Relaxed surfaces of CsNi12LiSb2O18 (P1)

Miller indices refer to the conventional cell with roughly a = 5.2 Å, b = 5.2 Å, c = 16.9 Å, alpha = 87.1°, beta = 87.1°, gamma = 120.0°. A slab's termination, or an adsorbate's site, needn't be the most stable one. Unless it was free, the lattice is the bulk crystal's, which may come from another functional.

A (011) slab (3 Cs, 3 Li, 36 Ni, 54 O and 6 Sb atoms, net moment 12 μB), relaxed in r2SCAN+U with the first 43 atoms held:
102
Lattice="5.2167 0 0 -1.7102 17.0512 0 0 0 30.2328" pbc="T T F"
Ni 0.871 2.021 12.563
O -0.012 10.773 12.627
O 2.556 3.296 12.695
Ni 1.748 11.728 12.769
Ni 4.35 4.534 13.014
O 3.566 12.956 13.054
O 0.887 5.466 13.168
Ni 0.024 14.187 13.208
O 1.746 15.372 13.392
Ni 3.501 16.455 13.636
O 1.741 0.682 13.85
Ni 3.48 1.756 14.044
O 2.639 10.532 14.094
Sb -0.866 11.401 14.242
O -0.055 2.998 14.363
Ni 1.741 4.236 14.488
O 0.739 12.705 14.476
O 3.483 5.196 14.679
Li 2.638 13.931 14.693
O -0.794 15.124 14.911
Cs 1.746 7.824 15.123
Ni 0.915 16.192 15.102
O 4.348 0.379 15.324
Ni 0.869 1.489 15.523
O 0.002 10.254 15.53
O 2.721 2.75 15.749
Ni 1.749 11.244 15.743
O 3.567 12.443 15.9
Sb 4.35 4.09 15.988
O 0.85 4.937 16.132
Ni 0.02 13.654 16.184
O 1.745 14.829 16.421
Ni 3.499 15.93 16.568
O 1.741 0.151 16.811
Ni 3.478 1.227 17.001
O -0.054 2.502 17.132
O 2.596 9.979 17.065
Ni -0.861 10.934 17.206
Ni 1.741 3.74 17.451
O 0.956 12.162 17.492
O 3.495 4.673 17.605
Ni 2.631 13.393 17.646
O -0.863 14.578 17.829
O 2.994 11.781 8.132
Ni -0.621 12.711 8.475
O 1.125 13.806 8.762
Ni 2.798 15.029 8.981
O -0.806 16.171 9.104
Ni 2.557 0.102 9.367
O 4.311 1.413 9.558
O 0.223 11.362 9.587
Ni 0.742 2.438 9.733
Sb 1.95 12.232 9.68
O 2.473 3.75 10.005
Ni 4.223 4.867 10.12
O 3.537 13.566 10.096
O 0.615 5.883 10.165
Li 0.123 14.715 10.256
O 1.831 15.904 10.518
Cs -0.734 8.698 10.591
Ni -1.701 17.005 10.692
O 1.736 1.162 10.891
Ni 3.431 2.289 11.096
O 2.721 11.103 11.055
O 0.04 3.505 11.321
Ni -0.731 12.063 11.294
Sb 1.653 4.904 11.455
O 1.035 13.223 11.517
O 3.379 5.757 11.627
Ni 2.669 14.423 11.81
O -0.843 15.628 12.025
Ni 0.894 16.722 12.184
O 4.35 0.933 12.416
Ni 0.867 15.68 18.021
O 2.607 16.93 18.239
Ni 0.82 0.99 18.433
O 0.125 9.703 18.611
O 2.472 2.218 18.755
Sb 1.838 10.595 18.764
O 3.45 11.954 18.883
Ni 4.228 3.424 18.955
Li 0.071 13.141 19.135
O 0.777 4.342 19.166
O 1.781 14.317 19.32
Cs 4.21 6.966 19.519
Ni 3.469 15.424 19.526
O -0.036 16.623 19.736
Ni 3.367 0.703 19.935
O 2.905 9.599 20.043
Ni -0.712 10.657 20.086
O -0.051 1.891 20.165
O 1.047 11.715 20.227
Ni 2.738 12.968 20.449
Sb 1.552 3.253 20.565
O 3.282 4.112 20.649
O -0.864 14.072 20.727
Ni 0.793 15.12 20.819
O 2.522 16.382 21.082
Ni 0.67 0.361 21.269
O 2.395 1.66 21.468
Ni 4.133 2.793 21.793
O 0.535 3.687 22.124

A (100) slab (3 Cs, 3 Li, 36 Ni, 54 O and 6 Sb atoms, net moment 13.7 μB), relaxed in r2SCAN+U with the first 45 atoms held:
102
Lattice="5.2085 0 0 -0.853 16.8543 0 0 0 30.8726" pbc="T T F"
O 0.021 10.647 12.686
Ni 3.477 11.589 12.76
O 1.687 12.849 12.971
Ni 0.005 14.132 12.992
O 3.479 15.22 13.092
Ni 1.734 16.508 13.221
O 0.839 0.763 13.27
Ni 4.344 1.955 13.413
O 2.673 3.197 13.39
Ni 0.862 4.443 13.622
O 4.314 5.406 13.69
O 2.588 10.511 14.179
Sb 0.87 11.366 14.251
O 4.454 12.722 14.372
Ni 2.606 13.995 14.488
O 0.871 15.121 14.592
Ni 4.358 16.373 14.706
O 3.503 0.624 14.805
Li 1.72 1.808 14.913
O 0.008 3.043 15.106
Ni 3.47 4.258 15.121
O 1.727 5.244 15.231
Cs 3.464 7.721 15.43
O 0.004 10.376 15.65
Ni 3.472 11.349 15.761
O 1.68 12.594 15.777
Ni 0.001 13.861 15.988
O 3.47 14.946 16.087
Ni 1.728 16.237 16.191
O 0.83 0.46 16.343
Ni 4.321 1.681 16.405
O 2.509 2.916 16.55
Sb 0.863 4.232 16.623
O 4.364 5.131 16.703
O 2.616 10.237 17.183
Ni 0.864 11.179 17.256
O 4.282 12.439 17.468
Ni 2.601 13.722 17.488
O 0.866 14.81 17.588
Ni 4.329 16.099 17.717
O 3.434 0.353 17.766
Ni 1.731 1.545 17.909
O 0.06 2.787 17.886
Ni 3.457 4.033 18.118
O 1.7 4.996 18.186
O 2.387 11.234 8.114
Ni 0.77 12.169 8.37
O 4.277 13.312 8.597
Ni 2.677 14.616 8.691
O 1.112 15.629 8.782
O -0.104 10.937 9.616
Sb 3.381 11.812 9.637
O 1.789 13.168 9.914
Ni -0.005 14.499 9.97
O 3.445 15.536 10.245
Ni 1.621 16.733 10.268
O 0.947 1.084 10.552
Li 4.427 2.099 10.647
O 4.506 5.561 10.665
O 2.56 3.443 10.751
Ni 0.925 4.574 10.763
Cs 0.756 8.272 10.856
O 2.579 10.824 11.111
Ni 0.814 11.783 11.237
O 4.278 12.988 11.353
Ni 2.611 14.242 11.527
O 0.887 15.384 11.674
Ni 4.336 16.623 11.685
O 3.449 0.9 11.856
Ni 1.763 2.083 11.954
O -0.059 3.325 12.073
Sb 3.513 4.67 12.054
O 1.813 5.606 12.182
O -0.103 10.076 18.757
Sb 3.387 10.959 18.826
O 1.768 12.325 18.818
Ni -0.009 13.554 18.967
O 3.485 14.738 19.069
Ni 1.739 15.929 19.131
Li 4.342 1.484 19.217
O 0.883 0.218 19.281
O 2.659 2.646 19.593
Ni 0.932 3.852 19.623
O 4.384 4.796 19.773
Cs 0.972 7.326 19.875
O 2.38 10.096 20.224
Ni 0.77 11.103 20.162
O 4.259 12.226 20.186
Ni 2.662 13.516 20.458
O 0.965 14.548 20.484
Ni 4.324 15.802 20.58
Ni 1.738 1.263 20.845
O 2.555 16.818 20.884
O -0.008 2.445 21.046
Sb 3.57 3.811 21.223
O 1.858 4.71 21.27
Ni 1.439 15.64 21.987
O -0.108 16.769 22.116
Ni 4.341 1.079 22.195
O 2.699 2.308 22.3
Ni 0.968 3.529 22.518
O 4.537 4.407 22.771

A (-111) slab (3 Cs, 3 Li, 36 Ni, 54 O and 6 Sb atoms, net moment 12 μB), relaxed in r2SCAN+U with the first 37 atoms held:
102
Lattice="5.2076 0 0 -0.8437 17.3876 0 0 0 29.3098" pbc="T T F"
Ni 4.339 1.847 12.402
Cs 3.471 8.193 12.549
Li 2.62 14.321 12.628
O 2.657 3.058 12.828
O 0.845 15.467 12.942
Ni 0.867 4.314 13.066
O 0.015 10.563 13.222
Ni 4.345 16.539 13.23
O 4.323 5.223 13.328
Ni 3.48 11.548 13.458
O 3.468 0.364 13.559
Ni 1.733 1.456 13.853
O 1.671 12.689 13.891
Ni 0.007 13.918 14.082
O -0.114 2.69 14.186
O 3.509 15.064 14.43
Sb 3.469 4.005 14.542
O 2.574 10.181 14.635
Ni 1.762 16.149 14.67
O 1.751 4.831 14.773
Sb 0.867 11.048 14.886
O 0.861 0.01 15.02
O 4.433 12.335 15.19
Ni 4.332 1.063 15.307
O 2.654 2.323 15.548
Ni 2.622 13.521 15.546
O 0.906 14.715 15.815
Ni 0.863 3.495 15.964
O 0.016 9.809 16.09
Ni 4.362 15.75 16.149
O 4.33 4.445 16.2
Ni 3.466 10.717 16.348
O 2.621 17.003 16.474
O 1.729 11.953 16.585
Ni 1.727 0.668 16.761
Cs 0.859 7.014 16.908
Li 0.008 13.142 16.987
O -0.069 4.154 8.592
Li -0.462 15.539 8.604
O 3.231 16.574 8.735
Ni 3.548 5.261 8.793
O 1.925 6.256 8.809
O 2.469 11.836 8.804
Ni 2.522 0.31 9.087
Cs 1.356 9.022 9.12
Ni 0.84 12.708 9.214
O 0.914 1.382 9.379
O 4.377 13.85 9.54
Ni 4.512 2.591 9.554
Ni 2.588 15.137 9.844
O 2.616 3.821 9.923
Sb 0.962 5.102 10.009
O 0.832 16.145 10.065
O -0.101 11.319 10.193
O 4.493 6.07 10.335
Ni 4.312 17.332 10.339
Sb 3.424 12.253 10.439
O 3.478 1.152 10.676
O 1.805 13.52 10.802
Ni 1.759 2.263 10.957
Ni -0.017 14.692 11.243
O 0.062 3.44 11.268
O 3.468 15.84 11.518
Ni 3.517 4.71 11.57
O 1.728 5.599 11.748
O 2.597 10.993 11.659
Ni 1.733 16.941 11.831
Ni 0.833 11.872 11.987
O 0.871 0.739 12.163
O 4.313 13.081 12.183
O 0.07 1.887 17.216
O 3.441 14.323 17.265
Ni 3.506 3.154 17.443
Ni 1.744 15.357 17.537
O 2.589 9.433 17.639
O 1.733 3.998 17.73
Ni 0.817 10.357 17.835
O 0.044 16.58 17.891
Ni 4.349 0.305 18.164
O 4.231 11.54 18.172
Ni 2.584 12.711 18.423
O 2.509 1.466 18.562
O 0.887 13.901 18.756
Sb 0.916 2.82 19.009
O -0.128 8.983 19.012
Ni 4.405 14.96 18.984
O 4.395 3.618 19.201
Sb 3.38 9.875 19.384
O 2.666 16.262 19.426
O 1.699 11.225 19.491
Ni 0.93 17.27 19.589
Ni -0.122 12.337 19.814
O 5.108 1.101 19.893
O 3.457 13.624 20.036
Ni 3.48 2.289 20.245
Ni 1.842 14.607 20.322
O 2.408 8.751 20.568
Ni 0.792 9.691 20.596
O 1.826 3.012 20.671
O 0.276 15.855 20.728
O 4.424 10.825 20.81
Ni 3.88 16.792 20.852

A (102) slab (3 Cs, 3 Li, 36 Ni, 54 O and 6 Sb atoms, net moment 14 μB), relaxed in r2SCAN+U with the first 49 atoms held:
102
Lattice="5.2085 0 0 -0.8712 18.3839 0 0 0 30.7239" pbc="T T F"
O 3.47 16.648 12.436
Sb 0.87 12.627 12.585
Ni 0.874 5.012 12.699
O 3.452 1.058 12.794
O 2.588 11.846 12.941
Ni 0.001 15.653 12.88
Ni 5.2 0.067 13.294
O 2.621 3.945 13.28
O 1.68 14.445 13.315
Li 4.333 2.772 13.716
O 1.769 6.547 13.651
O 0.866 17.263 13.811
Ni 3.472 13.351 13.91
Sb 3.476 5.724 14.021
O 0.908 1.688 14.2
O 0.004 12.448 14.29
Ni 2.601 16.266 14.256
O -0.086 4.54 14.602
Ni 2.616 0.675 14.655
O 4.282 15.137 14.866
O 4.314 7.154 15.011
Ni 1.726 3.392 15.079
O 3.466 17.911 15.168
Ni 0.864 13.934 15.297
Ni 0.862 6.281 15.423
Cs 3.464 10.025 15.397
O 3.443 2.296 15.622
Ni -0.007 16.878 15.628
O 2.616 13.077 15.694
O 2.673 5.081 15.83
Ni -0.014 1.283 16.017
O 1.841 15.711 16.15
O 1.727 7.767 16.434
Ni 4.344 4.009 16.458
O 1.728 0.106 16.558
Sb 3.466 14.469 16.707
Ni 3.47 6.854 16.821
O 0.839 2.9 16.916
Ni 2.596 17.494 17.002
O -0.025 13.688 17.063
Ni 2.587 1.908 17.416
O 0.008 5.786 17.402
O 4.275 16.287 17.437
Li 1.72 4.614 17.838
O 4.364 8.389 17.774
O 4.332 0.721 17.933
Ni 0.859 15.193 18.032
Sb 0.863 7.565 18.143
O 3.503 3.529 18.323
O 1.872 3.82 8.158
Ni 3.531 3.152 8.729
O -0.062 2.107 9.345
O 4.429 4.711 9.498
Sb 0.918 3.84 9.808
O 3.753 15.462 9.825
Li 1.828 0.952 9.85
O 3.59 0.036 10.273
Ni 0.105 14.542 10.27
O 2.557 2.689 10.529
Ni 4.254 17.178 10.584
O 1.712 5.264 10.885
O 1.724 13.32 10.853
Ni 4.369 1.564 11.021
O 0.862 16.132 11.145
Cs 0.771 8.146 11.181
Ni 3.501 4.447 11.282
Ni 3.468 12.28 11.253
Ni 2.614 15.076 11.39
O 0.856 0.47 11.507
O -0.124 11.296 11.577
O 0.049 3.209 11.728
Ni 1.735 17.79 11.887
O 4.454 13.879 12.075
O 4.346 5.946 12.319
Ni 1.746 2.165 12.352
O 2.594 14.243 18.417
Ni -0.023 18.055 18.363
Ni -0.011 2.44 18.728
O 2.516 6.342 18.74
O 1.636 16.945 18.942
Ni 4.308 5.198 19.178
O 1.834 8.923 19.16
O 1.723 1.37 19.251
Ni 3.472 7.99 19.445
Cs 0.901 11.979 19.36
Ni 3.376 15.755 19.457
Ni 3.432 0.282 19.74
O 0.795 4.099 19.781
O -0.042 14.948 19.849
O 0.029 6.869 19.882
Ni 2.573 3.032 20.074
O 4.326 17.548 20.221
Ni 1.696 5.696 20.441
O 4.39 1.92 20.568
O 3.336 4.656 20.917
Sb 0.714 16.359 20.952
Ni 0.866 0.984 21.056
O 2.438 15.551 21.253
Ni 4.915 3.598 21.374
O 1.608 18.131 21.441
Ni 3.309 17.1 22.034
O -0.27 16.361 22.587

A (20-1) slab (5 Cs, 5 Li, 60 Ni, 90 O and 10 Sb atoms, net moment 19.8 μB), relaxed in r2SCAN+U with the first 78 atoms held:
170
Lattice="5.2085 0 0 0.9073 34.4136 0 0 0 29.9028" pbc="T T F"
Ni 4.341 16.114 12.395
O 5.229 10.035 12.594
Ni 4.367 30.823 12.616
Ni 0.862 3.762 12.711
O 2.59 17.161 12.686
Cs 5.225 24.479 12.73
Ni 3.477 10.96 12.79
O 4.314 4.708 12.905
Ni 0.873 18.364 12.907
O 2.631 31.926 12.866
Ni 0.91 33.152 13.143
O 1.687 12.181 13.165
O 4.27 19.569 13.213
O 1.764 27.083 13.295
Ni 5.214 13.451 13.352
O 4.41 34.235 13.385
Sb 2.623 20.865 13.457
Ni 5.233 28.034 13.532
Li 1.72 0.981 13.646
O 3.479 14.516 13.593
O 0.916 21.746 13.654
O 3.44 29.266 13.711
Ni 1.734 15.777 13.89
O 5.216 2.18 14
O 2.588 9.705 14.056
O 5.194 16.87 14.084
Ni 1.762 30.494 14.085
Ni 3.47 3.383 14.174
Sb 0.87 10.544 14.239
O 5.231 31.557 14.326
O 1.727 4.346 14.411
Ni 3.491 18.033 14.381
O 4.454 11.872 14.537
O 1.82 19.267 14.521
Ni 3.488 32.824 14.598
Ni 2.606 13.12 14.818
O 4.376 26.745 14.796
Cs 3.464 6.776 14.932
Ni 5.218 20.472 14.913
O 1.737 33.871 14.888
Ni 2.624 27.67 14.992
Ni 4.321 0.661 15.109
O 0.871 14.222 15.068
O 3.461 21.418 15.107
Ni 4.358 15.448 15.345
O 2.509 1.865 15.415
O 0.834 28.891 15.367
O 5.213 9.379 15.497
O 2.65 16.532 15.587
Ni 4.361 30.16 15.554
Sb 0.863 3.161 15.659
Ni 3.472 10.33 15.734
Li 0.867 17.691 15.849
O 2.626 31.226 15.796
O 4.364 4.042 15.856
O 1.68 11.562 15.913
Ni 0.881 32.487 16.092
O 4.363 18.89 16.202
Ni 5.21 12.79 16.287
O 1.735 26.415 16.259
O 4.341 33.58 16.286
Ni 2.617 20.093 16.376
Sb 5.226 27.253 16.441
O 3.47 13.853 16.528
Ni 1.731 0.329 16.583
O 0.874 21.056 16.613
O 0.06 1.563 16.723
O 3.601 28.582 16.739
Ni 1.728 15.12 16.8
O 2.616 9.042 16.998
Ni 1.753 29.829 17.02
Ni 3.457 2.768 17.115
O 5.185 16.167 17.091
Cs 2.611 23.486 17.134
Ni 0.864 9.966 17.194
O 1.7 3.714 17.309
Ni 3.468 17.37 17.311
O 5.227 30.932 17.27
O 2.39 11.216 8.146
Ni 0.773 12.117 8.522
O 4.277 13.222 8.881
Ni 2.669 14.498 9.151
O 1.105 15.499 9.37
Li 3.957 1.919 9.538
O 5.104 10.728 9.586
O 2.524 3.108 9.74
Sb 3.385 11.606 9.734
Ni 0.898 4.252 9.891
O 4.479 5.223 9.902
O 1.786 12.903 10.175
Ni 5.197 14.229 10.402
O 1.583 27.872 10.36
Cs 0.77 8.026 10.489
Ni 6.066 33.614 10.464
O 3.478 0.422 10.552
Ni 5.163 28.74 10.709
O 3.434 15.216 10.812
Ni 1.797 1.637 10.858
O 5.14 2.78 10.96
O 2.576 10.413 11.049
Ni 1.646 16.376 10.999
O 3.466 29.864 11.062
Sb 3.503 4.206 11.201
Ni 1.84 31.151 11.201
Ni 0.816 11.367 11.316
O 1.791 5.083 11.419
O 5.297 17.551 11.4
O 5.285 32.225 11.493
O 4.267 12.527 11.555
Li 3.528 18.534 11.657
Ni 3.499 33.408 11.672
O 4.304 27.397 11.819
O 0.894 0.177 11.854
Ni 2.609 13.761 11.925
O 1.677 19.856 11.933
Sb 2.576 28.248 11.947
Ni 5.232 20.96 12.098
Ni 4.336 1.308 12.217
O 0.876 14.864 12.194
O 3.599 21.963 12.181
O 0.976 29.647 12.317
O 2.691 2.589 12.371
O 4.282 11.164 17.53
Ni 3.508 32.13 17.488
O 1.673 18.543 17.636
Ni 2.608 12.456 17.683
O 4.231 26.184 17.706
Ni 2.61 27.171 17.831
O 1.791 33.243 17.751
Li 4.339 0.081 17.917
O 0.885 13.541 17.926
Sb 5.269 19.875 17.953
O 0.876 28.306 18.001
O 3.559 20.794 18.067
Ni 4.363 14.819 18.349
O 2.654 1.2 18.373
O 5.127 8.682 18.544
O 2.539 15.842 18.484
Ni 4.432 29.531 18.485
Ni 0.939 2.399 18.595
O 2.731 30.598 18.628
Sb 3.418 9.577 18.714
O 4.386 3.304 18.85
Ni 0.806 17.008 18.751
O 1.81 10.917 18.909
O 4.348 18.323 18.862
Ni 0.891 31.806 18.902
Ni 2.664 19.473 19.195
Cs 1.028 5.886 19.332
Ni 5.216 12.259 19.256
O 3.411 13.314 19.317
O 4.331 32.801 19.301
O 1.036 20.375 19.523
Ni 2.656 34.077 19.451
Ni 1.791 14.453 19.611
O 5.207 0.809 19.802
O 5.512 15.506 19.828
O 2.407 8.531 19.985
Ni 0.796 9.563 20.058
Sb 3.583 2.145 20.171
O 4.293 10.677 20.212
O 1.867 3.021 20.328
Ni 3.245 31.461 20.279
Ni 2.689 11.945 20.508
O 1.684 32.583 20.526
O 1.156 13.035 20.673
Ni 5.265 33.709 20.77
O 2.714 0.508 21.025
Ni 0.982 1.685 21.414
O 4.553 2.525 21.779

A (201) slab (5 Cs, 5 Li, 60 Ni, 90 O and 10 Sb atoms, net moment 19.8 μB), relaxed in r2SCAN+U with the first 77 atoms held:
170
Lattice="5.2085 0 0 0.8892 33.6009 0 0 0 29.8681" pbc="T T F"
Ni 5.218 21.764 12.413
Ni 3.491 19.27 12.539
O 5.194 18.07 12.557
Ni 5.214 14.579 12.747
O 3.479 15.67 12.701
Ni 1.734 16.965 12.657
O 5.229 11.084 12.911
Ni 3.477 12.028 12.858
O 1.687 13.305 12.899
O 1.769 5.96 13.119
Sb 3.476 5.059 13.16
Ni 1.726 2.501 13.285
O 5.123 3.744 13.264
Ni 5.194 0.195 13.381
O 3.443 1.282 13.387
O 0.827 30.13 13.458
Ni 4.357 31.413 13.497
O 2.617 32.502 13.451
O 4.36 27.915 13.629
Ni 2.619 28.895 13.609
Cs 2.611 25.254 13.766
Ni 2.617 21.782 13.924
O 0.874 22.773 13.9
Li 0.867 19.325 14.045
Ni 4.358 17.029 14.147
O 2.65 18.138 14.096
O 4.363 20.575 14.071
Ni 2.606 14.644 14.249
O 0.871 15.773 14.201
O 4.454 13.366 14.304
O 2.588 11.149 14.409
Sb 0.87 12.006 14.365
O 2.673 3.795 14.605
O 4.314 6.024 14.607
Ni 0.862 5.061 14.668
O 0.839 1.368 14.812
Ni 4.344 2.568 14.795
Ni 2.587 0.262 14.912
Ni 1.748 31.477 15.003
O 5.221 32.569 14.956
Ni 5.219 28.926 15.113
O 1.763 27.982 15.166
O 3.429 30.203 15.154
Sb 5.218 21.957 15.415
O 3.511 22.858 15.374
Ni 3.468 19.399 15.54
O 1.656 20.642 15.519
Ni 1.728 17.093 15.636
O 5.185 18.181 15.643
O 1.68 13.428 15.713
O 3.47 15.799 15.706
Ni 5.21 14.711 15.753
O 5.213 11.212 15.884
Ni 3.472 12.192 15.864
Cs 3.464 8.552 16.022
Ni 3.47 5.079 16.179
O 1.727 6.07 16.156
Li 1.72 2.622 16.3
O 5.216 3.873 16.327
Ni 5.211 0.326 16.402
O 3.503 1.435 16.352
Ni 4.348 31.542 16.504
O 2.613 32.671 16.456
Sb 2.613 28.904 16.621
O 0.988 30.265 16.56
O 4.33 28.047 16.664
O 4.415 20.693 16.861
Ni 2.604 21.959 16.923
O 0.847 22.923 16.862
Ni 0.878 19.466 17.05
O 2.581 18.266 17.067
O 0.866 15.866 17.211
Ni 4.329 17.16 17.167
Ni 2.601 14.774 17.258
O 2.616 11.28 17.422
Ni 0.864 12.223 17.368
O 4.282 13.5 17.409
O 2.385 11.086 8.282
Ni 0.759 12.024 8.426
Ni 2.648 14.483 8.422
O 1.091 15.557 8.415
O 4.264 13.209 8.501
O 3.68 22.519 9.352
O 1.738 20.437 9.643
Ni 5.301 21.53 9.55
Sb 3.374 11.844 9.73
Ni 5.186 14.562 9.717
Ni 1.681 16.784 9.733
Li 3.65 18.988 9.737
O 5.094 10.97 9.817
O 1.767 13.222 9.817
O 3.381 15.619 9.841
O 5.324 17.91 9.77
Cs 4.803 25.104 9.988
O 4.155 27.887 10.623
O 2.859 32.363 10.571
Ni 2.544 28.918 10.721
O 0.83 30.022 10.726
Ni 4.428 31.38 10.654
Sb 2.671 21.748 10.812
O 0.982 22.73 10.844
Ni 0.917 19.199 11.024
O 4.307 20.435 11.007
Ni 4.349 16.87 11.131
O 2.603 17.985 11.105
O 2.572 11.057 11.318
Ni 0.805 12.014 11.32
O 4.27 13.231 11.261
Ni 2.6 14.486 11.296
O 0.885 15.622 11.276
Cs 0.72 8.45 11.474
O 4.47 5.802 11.668
Ni 0.888 4.804 11.816
Ni 2.465 0.091 11.905
O 2.552 3.714 11.945
Ni 1.73 31.449 11.906
O 0.905 1.294 12.028
Li 4.411 2.328 12.005
Sb 5.168 28.736 12.032
O 1.665 27.813 12.089
O 3.566 30.066 12.086
O 5.195 32.497 12.069
O 3.477 22.731 12.309
O 1.852 20.541 12.381
Sb 0.914 5.285 17.739
O 4.403 6.156 17.687
Ni 2.57 0.365 17.793
Ni 4.308 2.71 17.757
O 2.549 3.882 17.778
O 3.464 30.326 17.86
Ni 1.826 31.585 17.934
O 5.36 32.686 17.922
O 0.808 1.411 17.996
Ni 5.202 29.187 17.978
O 1.617 28.207 18.136
Cs 5.35 25.458 18.207
Li 3.483 19.583 18.357
Ni 5.277 21.987 18.436
O 3.521 22.946 18.459
Ni 1.732 17.181 18.596
O 5.242 18.332 18.583
O 1.797 20.786 18.573
Ni 5.205 14.783 18.747
O 3.487 15.989 18.72
O 1.798 13.606 18.816
O 5.265 3.936 19.046
O 5.147 11.329 18.954
Sb 3.412 12.147 18.967
Ni 1.698 2.731 19.142
Ni 3.524 5.175 19.091
Ni 4.858 0.426 19.233
O 3.307 1.53 19.2
O 1.883 6.067 19.198
Ni 0.861 19.586 19.998
O 4.333 20.787 20.029
Sb 2.701 22.164 20.024
O 0.99 23.061 19.953
O 4.279 13.626 20.118
Ni 2.656 14.85 20.145
O 0.986 15.964 20.131
Ni 4.305 17.258 20.057
O 2.552 18.306 20.201
Ni 0.785 12.443 20.28
O 2.425 11.577 20.499
O 1.823 20.819 21.295
Ni 5.307 22.057 21.348
Ni 1.422 17.308 21.417
Ni 3.464 19.601 21.358
O 5.048 18.432 21.453
O 3.666 22.956 21.483

A (1-11) slab (3 Cs, 3 Li, 36 Ni, 54 O and 6 Sb atoms, net moment 14 μB), relaxed in r2SCAN+U with the first 39 atoms held:
102
Lattice="5.2076 0 0 -0.86 17.3755 0 0 0 29.5551" pbc="T T F"
Ni 3.45 14.619 12.408
Ni -0.007 2.268 12.593
O 4.307 8.351 12.552
O 0 13.704 12.641
Ni 0.851 7.433 12.782
O 1.741 1.209 12.93
Ni 3.446 0.042 13.204
O 2.641 6.227 13.206
Ni 4.323 4.965 13.445
O 0.853 3.911 13.726
O 4.251 16.259 13.655
Ni 0.851 15.055 13.853
O 1.735 8.737 13.999
Ni 2.594 2.664 14.073
O 2.594 14.084 14.144
Sb 3.453 7.906 14.214
O 4.345 1.601 14.303
O -0.131 6.591 14.566
Ni 0.854 0.434 14.67
Cs 0.843 11.697 14.751
Ni 1.717 5.356 14.897
O 1.804 16.605 14.957
O 3.452 4.264 15.19
Sb 3.446 15.339 15.34
O 4.314 9.119 15.428
Ni -0.036 3.05 15.515
O -0.054 14.463 15.558
Ni 0.847 8.179 15.7
O 1.673 1.979 15.803
O 2.638 6.956 15.928
Li 3.448 0.829 16.107
Ni 4.316 5.745 16.351
O 4.308 16.975 16.355
O 0.844 4.69 16.632
Ni 0.838 15.787 16.771
O 1.695 9.518 16.914
Ni 2.589 3.435 16.955
O 2.596 14.872 17.003
Ni 3.446 8.601 17.144
O 1.975 6.968 8.122
Ni 2.87 1.227 8.426
Ni 3.599 6.127 8.543
O 4.431 0.11 8.721
O 0.094 5.022 8.953
Ni -0.007 16.393 9.034
Ni 1.71 3.727 9.14
O 1.635 15.172 9.357
O 3.401 2.748 9.491
O 4.471 7.538 9.561
Ni 3.375 14.021 9.569
Sb 0.989 6.68 9.735
O -0.21 13.032 9.687
Ni 0.006 1.566 9.809
O 1.782 0.492 9.911
O 2.595 5.399 10.258
Ni 2.592 16.674 10.363
Cs 3.616 10.396 10.464
Ni 4.358 4.222 10.559
O 4.364 15.477 10.597
O 0.861 3.085 10.872
Sb 0.786 14.149 10.916
O 1.767 7.913 11.014
O 2.493 13.256 11.117
Ni 2.594 1.942 11.22
Ni 3.531 7.001 11.32
O 4.305 0.806 11.473
O 0.085 5.8 11.598
Li -0.022 17.053 11.934
Ni 1.736 4.616 12.02
O 1.688 15.779 12.004
O 3.46 3.508 12.295
O 4.291 2.296 17.283
Ni 0.826 1.2 17.545
O 0.026 7.402 17.493
Ni 1.701 6.143 17.76
O 2.518 0.071 18.019
O 3.429 5.02 18.01
Ni 3.425 16.213 18.231
Ni -0.032 3.838 18.413
O 4.388 9.937 18.419
O -0.015 15.295 18.533
O 1.708 2.734 18.648
Sb 0.898 9.078 18.652
O 2.495 7.731 18.869
Ni 3.404 1.582 18.961
Cs 3.34 12.839 19.183
O 0.022 0.41 19.287
Ni 4.312 6.434 19.306
O 0.85 5.368 19.396
Ni 2.658 4.245 19.789
Sb 0.793 16.536 19.802
O 4.192 2.975 19.916
O 1.913 10.169 19.869
Ni 3.517 9.132 19.985
O 2.499 15.625 19.971
Li 0.73 2.03 20.205
O 0.023 8.046 20.174
O 2.638 0.786 20.542
Ni 1.626 6.766 20.54
O 3.195 5.801 20.808
Ni 3.395 17.043 20.982
O -0.163 16.252 21.429
